Relaxed structures: amorphous Zn29Hf27In24Ga20 oxide

A learned potential made each cell by melting and quenching, and DFT then relaxed it at 0 K.

A cell of the glass, with its volume free (Ga8Hf11In10O61Zn12), relaxed in r2SCAN+rVV10:
102
Lattice="10.8597 0 0 0 10.8597 0 0 0 10.8597" pbc="T T T"
O 6.792 0.023 0.325
O 9.283 9.673 0.422
O 3.845 0.175 0.56
Zn 7.691 3.39 0.584
In 3.006 5.715 0.625
In 9.453 6.073 0.744
In 3.063 2.188 0.825
O 9.058 2.056 1.007
Ga 6.135 5.975 1.016
Zn 7.446 9.065 0.96
O 1.288 9.696 1.089
Zn 10.666 3.262 1.164
O 7.589 7.079 1.409
O 4.551 6.317 1.845
Ga 10.454 9.416 1.829
Zn 5.752 0.788 1.864
O 6.758 4.457 1.87
O 4.676 2.459 2.039
O 1.404 2.407 2.142
Hf 3.07 9.732 2.127
O 9.633 4.628 2.209
O 1.685 5.402 2.161
O 10.161 7.631 2.39
O 4.95 10.045 2.738
Zn 8.796 1.368 2.817
O 7.853 9.549 2.879
O 10.348 0.024 3
O 2.71 7.979 2.963
O 6.933 1.411 3.322
Hf 5.925 3.386 3.33
Zn 1.6 4.095 3.498
In 0.94 6.791 3.532
In 8.177 7.498 3.56
O 2.283 10.798 3.564
In 4.318 6.814 3.906
Ga 6.297 9.656 3.881
Hf 0.925 1.427 4.002
O 10.083 2.485 3.966
Ga 9.287 4.275 4.037
O 6.136 7.807 4.153
O 4.9 4.788 4.306
O 7.623 3.418 4.582
O 0.151 4.984 4.631
Zn 9.676 10.305 4.711
O 8.499 5.882 4.821
O 2.098 2.867 4.936
O 0.592 8.342 4.851
O 5.05 2.386 5.061
O 2.706 5.664 5.128
O 8.938 8.62 5.232
In 2.094 9.614 5.385
O 6.299 10.576 5.506
O 3.649 8.12 5.597
O 0.453 0.284 5.705
Hf 6.934 1.827 5.671
Hf 3.782 3.763 5.766
O 8.662 0.748 6.112
Zn 0.263 4.118 6.404
Ga 10.445 8.108 6.419
O 3.364 10.82 6.369
Zn 7.863 9.624 6.531
Ga 8.448 5.825 6.669
In 4.916 9.483 6.777
Hf 2.89 6.624 6.901
O 9.273 4.178 7.061
O 4.286 5.147 7.242
O 6.619 8.403 7.229
O 6.586 2.895 7.28
O 1.278 7.798 7.355
O 9.715 9.574 7.466
Hf 10.148 0.839 7.558
O 0.567 2.404 7.611
O 9.596 6.969 7.616
O 1.493 5.09 7.72
O 3.439 2.841 7.759
O 7.091 5.631 7.939
O 4.254 7.71 8.078
In 3.224 0.809 8.223
O 5.152 0.022 8.505
Hf 7.999 3.625 8.61
O 8.822 1.788 8.778
Zn 0.6 6.486 8.837
Hf 6.203 7.25 8.821
In 4.972 4.001 8.909
Hf 1.609 3.47 9.024
O 2.434 9.868 9.061
Hf 9.525 8.796 9.39
O 10.434 10.767 9.396
Ga 3.29 8.359 9.556
O 7.646 8.317 9.719
O 2.012 1.613 9.903
O 6.466 3.033 9.926
O 2.34 6.857 9.944
O 5.468 5.822 10.14
O 8.565 4.733 10.248
O 10.455 7.299 10.258
Ga 5.262 10.422 10.259
Zn 1.238 10.703 10.331
O 3.302 3.922 10.368
O 0.495 4.156 10.443
O 4.942 8.59 10.444
Zn 8.711 0.723 10.513

A cell of the glass, with its volume free (Ga8Hf11In10O61Zn12), relaxed in r2SCAN+rVV10:
102
Lattice="11.1035 0 0 0 11.1035 0 0 0 11.1035" pbc="T T T"
Ga 2.594 6.609 0.034
Hf 0.089 8.13 0.279
O 7.315 8.401 0.281
Hf 3.416 3.662 0.424
O 7.593 5.542 0.353
In 5.576 7.247 0.781
Hf 2.23 0.312 1.104
O 6.985 1.249 1.113
In 6.754 10.187 1.058
O 4.127 5.75 1.187
O 4.08 1.483 1.262
O 10.19 3.871 1.271
O 1.038 9.684 1.333
O 1.315 6.786 1.389
Zn 0.786 3.128 1.682
O 5.022 9.155 1.731
Zn 8.513 6.573 1.81
O 9.932 7.917 2.075
O 0.816 1.271 2.154
O 2.507 3.926 2.205
O 8.208 10.496 2.524
Ga 7.687 1.166 2.839
Zn 9.223 3.79 2.937
O 7.366 7.825 2.951
O 2.997 10.799 3.043
Zn 4.539 0.894 3.073
In 3.422 5.639 3.188
In 0.633 7.676 3.165
O 8.291 5.314 3.329
O 9.179 2.001 3.458
In 0.906 10.926 3.617
O 5.098 6.864 3.741
In 4.249 8.873 3.655
Hf 8.831 9.013 3.718
O 2.596 7.562 3.792
O 6.16 1.154 3.887
O 10.842 9.353 4.135
Hf 6.956 6.407 4.423
O 5.93 4.589 4.821
O 0.206 6.535 4.825
O 11.085 3.498 5.208
O 2.979 5.072 5.158
O 8.391 10.415 5.234
O 8.46 7.656 5.316
O 4.998 9.918 5.3
O 0.719 0.833 5.398
Zn 6.606 0.153 5.518
In 9.924 1.661 5.467
Zn 7.316 3.655 5.611
Ga 10.58 5.19 5.812
In 1.985 6.99 5.929
O 7.967 1.979 5.967
In 1.887 3.473 6.102
O 2.286 9.06 6.09
O 8.801 5.042 6.183
O 3.927 3.11 6.459
Hf 4.726 5.126 6.495
O 6.369 6.425 6.497
Zn 9.007 9.177 6.573
Zn 1.158 10.505 6.651
Ga 3.893 9.727 6.782
O 3.753 6.857 6.952
O 0.906 5.399 7.101
Ga 8.073 6.457 7.166
O 5.986 0.739 7.33
O 10.638 9.836 7.432
O 2.897 0.096 7.516
O 9.903 1.6 7.712
Ga 4.934 2.212 7.655
O 6.393 3.485 7.73
O 1.585 2.603 7.97
O 8.354 8.1 8.047
In 7.853 1.95 8.098
O 4.867 9.192 8.284
O 4.702 5.045 8.549
Zn 6.321 10.4 8.648
Zn 4.613 7.179 8.67
Ga 11.05 2.528 8.778
O 8.255 5.562 8.875
O 8.086 11.09 8.924
Zn 1.044 5.557 9.041
Hf 10.004 10.68 9.05
Hf 2.434 1.155 9.15
O 4.293 1.908 9.381
O 10.789 4.152 9.471
Hf 6.39 4.678 9.579
O 0.313 0.861 9.673
O 6.225 6.757 9.763
O 7.985 3.144 9.891
O 1.231 7.352 9.911
Hf 8.263 7.414 9.949
Zn 4.127 9.598 10.156
O 2.429 4.912 10.348
O 9.791 9.119 10.264
O 2.608 10.676 10.383
O 3.926 7.749 10.542
O 5.636 10.884 10.48
Hf 9.267 4.512 10.714
O 9.88 6.525 10.833
O 2.055 2.196 11.044
O 5.419 3.53 11.033
Ga 5.522 1.607 11.094

A cell of the glass, with its volume free (Ga8Hf11In10O61Zn12), relaxed in r2SCAN+rVV10:
102
Lattice="10.8389 0 0 0 10.8389 0 0 0 10.8389" pbc="T T T"
O 4.833 4.903 0.22
Zn 1.415 6.608 0.287
O 3.16 10.539 0.27
O 5.39 9.171 0.391
Hf 9.89 0.284 0.549
O 9.333 2.301 0.467
Ga 9.353 7.061 0.466
O 0.909 1.202 0.656
O 8.118 8.51 0.663
O 2.976 3.113 0.801
Ga 3.553 8.882 1.018
O 7.744 0.3 1.2
O 8.236 5.757 1.194
O 7.053 3.181 1.49
Zn 2.861 1.198 1.557
O 0.131 4.019 1.574
Ga 3.663 4.655 1.607
Ga 6.808 9.662 1.611
O 10.74 7.056 1.703
In 9.053 3.375 2.241
O 2.449 5.917 2.15
O 10.42 10.199 2.198
O 3.043 9.022 2.797
O 4.453 1.268 2.862
Zn 5.991 2.391 2.918
O 4.523 4.051 3.149
In 0.551 5.338 3.086
Zn 7.888 6.252 3.077
O 5.753 9.656 3.076
In 10.353 8.477 3.218
O 9.36 1.677 3.385
Zn 0.217 0.706 3.524
O 2.088 0.989 3.488
Zn 2.713 7.329 3.629
O 9.234 4.928 3.713
O 6.061 6.584 3.744
O 8.365 7.985 3.849
Hf 3.741 10.638 4.125
O 1.327 3.796 4.298
O 0.787 7.112 4.261
In 3.215 2.775 4.368
Ga 4.942 5.354 4.456
O 6.987 2.295 4.606
Hf 6.259 8.5 4.65
O 10.351 9.783 4.88
O 3.417 6.254 5.049
Hf 8.491 1.031 5.089
O 7.452 10.143 5.247
O 4.474 9.084 5.339
O 4.214 1.293 5.541
Zn 8.869 4.779 5.583
O 10.58 1.405 5.666
Ga 0.556 3.082 5.848
O 4.598 4.085 5.768
O 2.338 10.508 5.861
In 8.826 8.607 5.989
Zn 0.523 6.981 6.139
O 6.864 7.657 6.373
Ga 0.469 10.47 6.392
O 7.15 4.716 6.488
In 6.16 2.805 6.563
O 2.268 3.053 6.594
O 9.429 6.604 6.598
O 10.098 3.938 6.78
Hf 3.155 5.216 6.9
O 8.026 1.688 6.993
In 3.169 8.825 7.031
O 0.96 8.618 7.169
Hf 3.003 1.274 7.349
O 1.242 5.628 7.266
O 9.492 10.128 7.304
Hf 7.555 6.264 7.708
O 3.734 7.009 7.701
O 0.943 0.69 7.911
O 4.817 2.034 7.986
Zn 7.685 10.833 7.955
Zn 9.906 1.639 8.129
O 8.382 8.056 8.535
O 3.435 10.342 8.47
O 3.981 4.597 8.574
Hf 10.625 5.015 8.605
In 10.355 8.7 8.725
O 6.145 10.104 8.776
O 10.699 3.093 9.142
O 8.647 5.232 9.096
O 2.643 2.052 9.345
O 6.194 6.528 9.302
O 8.671 0.71 9.549
O 6.55 3.304 9.527
Zn 4.149 6.376 9.576
Zn 1.691 0.14 9.765
Hf 4.373 3.043 9.789
In 6.825 8.466 9.789
O 10.547 6.924 9.863
Ga 4.694 10.642 9.868
O 1.329 4.968 10.032
O 0.108 9.867 10.235
O 5.327 1.344 10.681
Hf 7.362 1.839 10.693
In 6.942 4.974 10.661
O 3.068 7.534 10.736
Hf 0.966 3.121 10.825

A cell of the glass, with its volume free (Ga9Hf11In9O60Zn11), relaxed in r2SCAN+rVV10:
100
Lattice="10.8753 0 0 0 10.8753 0 0 0 10.8753" pbc="T T T"
Zn 9.655 0.587 0.028
O 0.457 5.109 0.076
In 1.251 3.115 0.245
Hf 3.398 10.441 0.202
O 9.921 2.553 0.28
In 9.368 5.775 0.339
O 10.485 7.644 0.301
O 5.421 9.843 0.335
O 1.94 1.009 0.386
O 3.335 3.638 0.613
O 2.165 8.804 0.647
Hf 4.438 5.491 0.927
O 5.223 7.266 0.979
Hf 6.782 8.411 1.033
Hf 0.353 9.353 1.442
O 2.614 6.224 1.547
O 4.032 0.435 1.95
O 9.728 10.711 1.869
Zn 9.718 3.149 2.25
Zn 2.186 1.23 2.366
O 0.786 3.172 2.421
O 5.605 4.675 2.398
O 9.152 5.224 2.414
O 7.506 7.47 2.72
O 7.056 10.072 2.717
O 0.151 7.886 2.893
O 1.353 10.424 2.851
Ga 5.303 10.681 3.021
Zn 7.193 5.423 3.189
Zn 2.1 6.7 3.253
Hf 8.701 0.062 3.537
O 8.66 2.078 3.494
Zn 4.441 3.726 3.486
O 2.969 2.472 3.607
Ga 9.96 6.521 3.635
O 4.905 8.958 3.688
Ga 6.608 8.244 4.147
O 3.09 5.146 4.171
Hf 1.403 3.82 4.257
O 5.539 0.828 4.538
O 0.608 5.769 4.492
O 2.438 7.875 4.697
In 1.001 9.526 4.665
O 9.817 9.769 4.679
O 6.118 6.559 4.833
O 10.523 3.317 4.979
O 7.817 4.469 5.002
O 8.94 6.993 5.103
Ga 3.81 9.003 5.162
In 3.557 1.626 5.386
O 2.808 10.518 5.428
Hf 8.763 2.8 5.496
O 4.783 3.573 5.466
O 8.385 0.733 5.663
In 4.399 5.732 5.711
O 6.873 9.32 5.671
Ga 7.533 6.007 6.021
O 1.95 2.871 6.082
Zn 1.371 6.792 6.072
Hf 6.458 0.473 6.304
Zn 9.372 8.494 6.27
O 4.524 8.093 6.606
O 0.672 8.551 6.565
O 4.691 1.182 7.049
O 7.112 2.384 7.057
Ga 5.575 3.395 7.116
O 2.807 5.895 7.14
O 6.119 5.216 7.217
O 9.849 2.393 7.405
O 7.765 7.27 7.435
Ga 6.293 8.466 7.39
Zn 9.284 0.441 7.526
Ga 0.838 2.393 7.48
O 1.303 0.607 7.863
O 9.623 9.45 7.988
O 6.484 10.25 8.046
Zn 3.312 0.575 8.208
O 4.24 3.456 8.401
Ga 2.815 4.612 8.541
In 3.539 7.656 8.524
Hf 0.84 9.534 8.452
O 1.437 3.442 8.908
O 1.393 7.637 8.961
O 5.555 7.738 8.975
O 2.947 9.687 9.019
In 6.807 6.04 9.143
O 8.532 0.836 9.25
In 8.556 2.872 9.462
O 8.579 4.872 9.453
O 4.468 0.856 9.815
Zn 9.19 8.686 9.843
Hf 6.563 0.139 9.933
O 3.18 5.928 9.862
O 10.859 10.015 10.265
In 4.866 2.862 10.356
O 5.73 4.814 10.408
O 6.771 2.076 10.514
O 7.891 7.205 10.641
Hf 1.514 6.809 10.849
O 7.918 9.804 10.818

A cell of the glass, with its volume free (Ga8Hf11In10O61Zn12), relaxed in r2SCAN+rVV10:
102
Lattice="10.7643 0 0 0 10.7643 0 0 0 10.7643" pbc="T T T"
O 7.266 3.629 0.055
O 7.223 6.558 0.062
O 2.942 9.903 0.103
O 2.434 7.113 0.178
O 6.171 0.891 0.309
O 4.621 3.603 0.583
In 2.706 2.731 0.726
Hf 0.61 6.257 0.655
O 9.791 4.962 1.02
Zn 4.053 5.519 0.965
Zn 3.737 8.275 1.126
Ga 6.679 8.035 1.246
O 8.128 9.32 1.175
O 8.523 1.285 1.336
O 0.963 1.656 1.426
O 1.949 4.746 1.527
Zn 6.154 3.18 1.696
Ga 7.03 0.242 1.863
O 5.108 7.02 1.85
In 2.003 10.646 2.048
O 3.618 1.316 2.068
O 10.743 9.993 2.242
O 0.298 7.197 2.45
Zn 10.003 0.967 2.578
O 5.991 9.688 2.625
O 2.832 8.883 2.731
Zn 9.486 4.197 2.77
O 7.541 7.219 2.799
In 9.294 8.449 2.791
O 7.349 4.307 2.947
O 4.345 4.8 2.862
O 6.182 1.725 3.063
Hf 6.095 5.87 3.277
Hf 2.398 4.625 3.511
Ga 1.602 7.891 3.601
O 9.461 2.429 3.74
O 1.835 2.777 3.835
Hf 4.067 1.763 3.945
O 8.657 10.099 4.138
Zn 7.548 2.686 4.165
O 0.106 4.791 4.169
O 2.424 6.436 4.436
O 2.639 0.476 4.475
In 6.589 9.971 4.57
O 3.92 3.585 4.921
O 9.266 7.646 4.918
O 0.816 8.893 4.948
O 5.697 6.396 5.122
In 0.232 2.575 5.211
O 5.186 0.669 5.327
Ga 10.024 5.975 5.297
Ga 9.83 9.444 5.475
O 8.285 5.364 5.732
O 3.46 8.887 5.799
O 6.853 2.997 5.918
In 3.885 6.885 5.92
Hf 1.988 10.211 5.943
O 0.067 0.473 5.987
Zn 7.42 7.118 6.027
O 6.473 8.825 6.246
Ga 3.286 3.785 6.586
O 7.833 0.432 6.694
O 1.676 2.894 6.935
O 9.683 3.029 6.864
Hf 6.141 1.425 6.968
O 0.002 5.947 6.974
Zn 4.749 9.342 7.137
Hf 7.907 4.15 7.238
O 3.015 5.466 7.203
O 9.786 9.135 7.321
O 4.322 2.704 7.691
O 2.424 0.117 7.818
In 9.726 0.673 7.814
Zn 7.682 9.454 7.808
O 4.366 7.659 8.043
O 6.341 5.093 8.083
O 7.946 7.51 8.097
In 0.186 3.979 8.334
Hf 10.114 7.276 8.336
O 1.406 8.06 8.303
O 5.365 10.716 8.28
Ga 2.683 1.847 8.422
O 6.944 2.498 8.524
O 9.08 5.106 8.86
Hf 2.705 6.613 8.933
In 6.081 6.952 9.119
Zn 1.736 9.652 9.338
O 8.215 10.653 9.312
O 9.659 2.31 9.372
In 5.32 3.764 9.395
O 0.963 5.608 9.432
O 1.559 2.841 9.584
O 0.086 10.589 9.582
O 4.339 5.666 9.791
O 3.737 1.563 9.942
Hf 7.921 1.73 10.206
Hf 4.752 10.619 10.178
O 10.174 7.618 10.358
Zn 0.264 1.523 10.473
Ga 8.357 5.139 10.609
O 5.525 8.717 10.571
Zn 9.465 9.546 10.557

A cell of the glass, with its volume free (Ga8Hf11In10O61Zn12), relaxed in r2SCAN+rVV10:
102
Lattice="10.8138 0 0 0 10.8138 0 0 0 10.8138" pbc="T T T"
Hf 1.73 4.241 0.005
O 3.232 9.931 0.056
O 6.876 7.158 0.403
Zn 1.864 0.635 0.512
O 1.524 6.177 0.47
O 9.294 7.772 0.553
O 0.057 3.421 0.825
O 8.896 1.533 0.924
O 6.495 10.097 0.936
Hf 2.364 8.178 1.093
O 8.355 4.633 1.234
O 3.972 6.902 1.175
Zn 8.199 9.356 1.281
Hf 4.738 10.723 1.441
O 2.778 4.048 1.661
Hf 8.231 6.555 1.859
O 3.03 1.105 2.043
O 0.534 10.662 2.162
Ga 9.885 0.991 2.333
Ga 3.723 5.535 2.333
O 3.675 9.219 2.412
Hf 9.887 3.969 2.537
O 10.074 5.925 2.648
O 1.128 8.082 2.629
O 5.127 4.452 2.746
O 5.682 1.271 2.818
In 4.139 2.707 2.768
O 8.519 8.339 3.041
O 8.707 0.049 3.339
O 6.88 6.465 3.345
O 10.797 2.231 3.359
In 10.368 9.213 3.615
In 1.752 0.884 3.724
O 8.32 3.648 3.713
O 5.992 9.69 3.739
Zn 6.692 4.569 3.783
O 2.886 6.072 3.889
In 0.833 6.449 3.974
Ga 4.244 9.136 4.15
Hf 6.989 0.599 4.355
O 2.878 2.56 4.522
O 0.237 4.484 4.623
Hf 7.084 8.043 4.606
O 3.113 10.367 4.94
O 10.516 7.737 5.121
O 0.484 10.555 5.108
O 5.002 7.785 5.168
Zn 9.337 3.607 5.343
Zn 4.228 5.905 5.311
Ga 1.662 3.65 5.464
O 5.715 4.486 5.467
O 5.632 1.471 5.636
O 8.426 1.779 5.604
O 7.546 9.817 5.689
Zn 10.182 0.982 6.081
Zn 4.463 3.086 6.104
O 7.411 6.812 6.148
Ga 1.882 9.807 6.204
O 2.971 4.605 6.359
O 0.791 2.425 6.574
Zn 0.053 7.557 7.021
O 1.928 8.162 6.98
O 8.751 4.273 7.112
Hf 6.653 5.261 7.132
In 4.934 0.483 7.267
Zn 5.282 8.007 7.29
O 4.784 6.128 7.361
O 4.15 9.521 7.538
In 7.842 2.23 7.595
O 0.87 5.823 7.627
In 8.134 9.878 7.69
O 3.563 2.018 7.77
O 1.636 10.717 7.846
O 9.491 0.699 7.867
Ga 2.831 5.82 7.919
O 5.943 3.353 7.981
Ga 10.237 4.819 8.192
O 9.652 8.445 8.244
O 6.707 0.588 8.342
Hf 1.547 1.825 8.394
O 6.763 8.442 8.44
In 2.638 9.064 8.904
O 0.271 3.422 9.11
O 6.999 5.815 9.055
O 3.05 4.496 9.235
O 3.424 7.165 9.263
Hf 4.515 2.973 9.519
O 9.553 5.951 9.459
Zn 10.404 9.981 9.545
O 8.243 2.717 9.625
Hf 8.157 7.51 9.569
O 0.391 0.923 10.025
O 8.526 9.906 10.106
O 2.573 2.287 10.203
In 5.117 6.41 10.265
O 1.027 8.718 10.287
In 7.251 0.797 10.448
Ga 9.953 2.345 10.37
Zn 7.376 4.315 10.423
Zn 0.042 7.005 10.45
O 5.402 4.358 10.636
O 5.183 1.444 10.698
